Relaxed crystal structures

Pb2TmSbO6 (R-3), relaxed in r2SCAN:
{"group": "R-3", "cell": {"a": 5.884, "c": 14.071}, "sites": [["Pb", "6c", 0, 0, 0.2611], ["Tm", "3a", 0, 0, 0], ["Sb", "3b", 0, 0, 0.5], ["O", "18f", 0.0263, 0.4527, 0.2503]]}

Na2TaSbO6 (P21/m), relaxed in r2SCAN:
{"group": "P2_1/m", "cell": {"a": 5.426, "b": 7.718, "c": 5.495, "beta": 90.02}, "sites": [["Na", "2e", 0.9907, 0.25, 0.0298], ["Na", "2e", 0.5051, 0.25, 0.5308], ["Ta", "2c", 0, 0, 0.5], ["Sb", "2b", 0.5, 0, 0], ["O", "2e", 0.0728, 0.25, 0.4876], ["O", "2e", 0.4138, 0.25, 0.9779], ["O", "4f", 0.7117, 0.0411, 0.2858], ["O", "4f", 0.7872, 0.039, 0.7869]]}

LiBi2SbO6 (R3), relaxed in PBEsol:
{"group": "R3", "cell": {"a": 5.665, "c": 14.206}, "sites": [["Bi", "3a", 0, 0, 0.296], ["Bi", "3a", 0, 0, 0.7984], ["Li", "3a", 0, 0, 0.0281], ["Sb", "3a", 0, 0, 0.5104], ["O", "9b", -0.0041, 0.421, 0.2466], ["O", "9b", 0.964, 0.5692, 0.7501]]}

K2NbSbO6 (Fm-3m), relaxed in PBEsol:
{"group": "Fm-3m", "cell": {"a": 7.954}, "sites": [["K", "8c", 0.25, 0.25, 0.25], ["Nb", "4a", 0, 0, 0], ["Sb", "4b", 0.5, 0.5, 0.5], ["O", "24e", 0.2492, 0, 0]]}

Pb2HoSbO6 (P21/c), relaxed in r2SCAN:
{"group": "P2_1/n", "cell": {"a": 5.933, "b": 5.826, "c": 8.272, "beta": 90.91}, "sites": [["Pb", "4e", 0.9853, -0.0229, 0.2563], ["Ho", "2c", 0, 0.5, 0], ["Sb", "2b", 0.5, 0, 0], ["O", "4e", 0.0644, 0.5207, 0.2655], ["O", "4e", 0.7112, 0.2621, 0.0327], ["O", "4e", 0.2483, 0.2195, 0.9539]]}

Pb2HoSbO6 (R-3), no spin, relaxed in r2SCAN:
{"group": "R-3", "cell": {"a": 5.93, "c": 14.083}, "sites": [["Pb", "6c", 0, 0, 0.2639], ["Ho", "3a", 0, 0, 0], ["Sb", "3b", 0, 0, 0.5], ["O", "18f", 0.0306, 0.4525, 0.251]]}
